Relaxed point defects in FeMgSiO4 (Pnma)

Each is one defect in a periodic cell, named by the atoms that it adds and removes. Nearby atoms may have rearranged, and its site needn't be the most stable one. Unless it was free, the lattice is the bulk crystal's, which may come from another functional.

One Fe vacancy (Fe15Mg16O64Si16, net moment 6 μB), relaxed in r2SCAN+U:
111
Lattice="0 5.982 -9.6643 0 0 -19.3287 -10.3201 -11.964 9.6643" pbc="T T T"
Si -1.021 4.472 -26.257
O -1.733 3.192 -25.513
O -1.006 4.454 -23.008
Fe -5.156 -0.016 -21.756
Mg -2.311 1.409 -21.727
Si -1.002 4.439 -21.388
O -1.646 3.109 -20.645
O -6.888 -2.808 -20.378
O -4.655 -1.494 -20.3
Si -6.186 -1.512 -19.677
Fe -0.038 2.825 -19.355
Mg -2.837 -1.434 -19.299
O -3.457 0.22 -18.281
O -0.981 4.458 -18.238
O -6.202 -1.494 -18.047
O -8.452 -5.681 -17.883
O -0.547 1.583 -17.927
Fe -5.183 -2.986 -16.934
Mg -2.301 1.491 -16.908
Si -1.01 4.487 -16.598
O -9.814 -7.465 -15.945
O -1.736 -0.21 -15.903
O -1.745 3.216 -15.885
O -4.173 -4.469 -15.802
O -6.922 -2.781 -15.563
O -6.896 -6.185 -15.515
O -4.669 -1.493 -15.479
Si -6.202 -1.496 -14.851
Mg -7.482 -4.48 -14.543
Mg -2.876 -1.508 -14.478
Fe -0.015 0 -14.51
Fe -0.012 2.99 -14.507
Si -4.164 -4.481 -14.174
O -5.691 -4.487 -13.533
O -3.442 -3.2 -13.454
O -3.43 0.197 -13.467
O -0.978 4.456 -13.361
O -6.191 -1.503 -13.222
O -8.628 -5.8 -13.089
O -0.538 1.468 -13.059
Mg -8.027 -7.51 -12.112
Fe -5.177 -2.997 -12.096
Mg -2.298 1.467 -12.046
Si -1 4.492 -11.718
O -9.81 -7.539 -11.034
O -4.17 -4.482 -10.963
O -1.751 -0.27 -11.037
O -1.615 3.126 -10.971
O -9.309 -10.35 -10.812
O -6.911 -6.207 -10.719
O -6.896 -2.801 -10.71
O -4.648 -1.503 -10.649
Si -6.179 -1.506 -10.014
Mg -7.455 -4.509 -9.738
Fe -0.013 -0.001 -9.675
Mg -2.89 -1.476 -9.612
Si -4.165 -4.479 -9.335
O -5.697 -4.482 -8.7
O -3.449 -3.184 -8.639
O -3.434 0.222 -8.63
O -1.035 4.366 -8.537
O -8.731 -9.109 -8.379
O -6.174 -1.502 -8.386
O -8.593 -5.713 -8.312
O -0.534 1.555 -8.315
Si -9.345 -10.476 -7.631
Mg -8.047 -7.45 -7.303
Fe -5.174 -5.976 -7.254
Fe -5.168 -2.987 -7.253
Mg -2.318 1.526 -7.237
O -9.807 -7.452 -6.29
O -1.717 -0.184 -6.26
O -4.154 -4.481 -6.128
O -9.366 -10.44 -5.988
O -6.916 -6.181 -5.883
O -6.903 -2.784 -5.895
O -4.654 -1.497 -5.816
Si -6.181 -1.503 -5.176
Mg -7.469 -4.476 -4.872
Mg -2.863 -1.504 -4.807
Fe -0.01 -0.001 -4.839
Fe -0.012 2.99 -4.842
Si -4.143 -4.489 -4.499
O -5.675 -4.491 -3.871
O -3.423 -3.203 -3.786
O -3.449 0.2 -3.834
O -8.599 -9.2 -3.465
O -6.172 -1.516 -3.547
O -8.609 -5.774 -3.446
O -0.531 1.481 -3.404
Si -9.335 -10.471 -2.752
Mg -8.044 -7.475 -2.442
Fe -5.171 -5.99 -2.431
Fe -5.162 -2.999 -2.416
O -1.891 -0.302 -1.466
O -9.797 -7.567 -1.423
O -4.143 -4.491 -1.302
O -9.365 -10.442 -1.111
O -6.888 -6.205 -1.068
Mg -7.508 -4.55 -0.051
Fe -10.307 -8.808 0.006
Si -4.159 -4.473 0.328
O -5.689 -4.49 0.951
O -3.457 -3.176 1.029
O -8.699 -9.092 1.296
Si -9.343 -10.423 2.039
Mg -8.034 -7.393 2.378
Fe -5.188 -5.968 2.407
O -9.339 -10.438 3.659
O -8.611 -9.176 6.164
Si -9.324 -10.456 6.908
